Relaxed crystal structures

Pd2SnSe3 (P-3m1), relaxed in r2SCAN+rVV10:
{"group": "P-3m1", "cell": {"a": 7.538, "c": 5.066}, "sites": [["Pd", "1a", 0, 0, 0], ["Pd", "3e", 0.5, 0, 0], ["Sn", "2d", "1/3", "2/3", 0.3542], ["Se", "6i", 0.173, 0.827, 0.7447]]}

Sn4Se4I (I4/m), relaxed in r2SCAN+rVV10:
{"group": "I4/m", "cell": {"a": 9.626, "c": 5.826}, "sites": [["Sn", "8h", 0.0995, 0.3192, 0], ["Se", "8h", 0.1843, 0.6034, 0], ["I", "2a", 0, 0, 0]]}

Sn4Se4Br (P-3m1), relaxed in r2SCAN+rVV10:
{"group": "P-3m1", "cell": {"a": 4.058, "c": 17.779}, "sites": [["Sn", "2c", 0, 0, 0.3423], ["Sn", "2d", "1/3", "2/3", 0.1266], ["Se", "2d", "1/3", "2/3", 0.4238], ["Se", "2d", "1/3", "2/3", 0.7854], ["Br", "1a", 0, 0, 0]]}
